Relaxed crystal structures

CsRu2O6 (Fd-3m), relaxed in r2SCAN:
{"group": "Fd-3m", "origin": 2, "cell": {"a": 10.119}, "sites": [["Cs", "8b", 0.375, 0.375, 0.375], ["Ru", "16c", 0, 0, 0], ["O", "48f", 0.3147, 0.125, 0.125]]}

TlRu2O6 (Fd-3m), relaxed in r2SCAN:
{"group": "Fd-3m", "origin": 2, "cell": {"a": 10.029}, "sites": [["Tl", "8b", 0.375, 0.375, 0.375], ["Ru", "16c", 0, 0, 0], ["O", "48f", 0.3176, 0.125, 0.125]]}

RbRu2O6 (P-31m), relaxed in r2SCAN:
{"group": "P-31m", "cell": {"a": 5.205, "c": 6.176}, "sites": [["Rb", "1a", 0, 0, 0], ["Ru", "2d", "1/3", "2/3", 0.5], ["O", "6k", 0.3926, 0, 0.3298]]}

RbRu2O6 (P63/mcm), relaxed in r2SCAN:
{"group": "P6_3/mcm", "cell": {"a": 5.204, "c": 12.347}, "sites": [["Rb", "2a", 0, 0, 0.25], ["Ru", "4d", "1/3", "2/3", 0], ["O", "12k", 0.3925, 0, 0.0851]]}
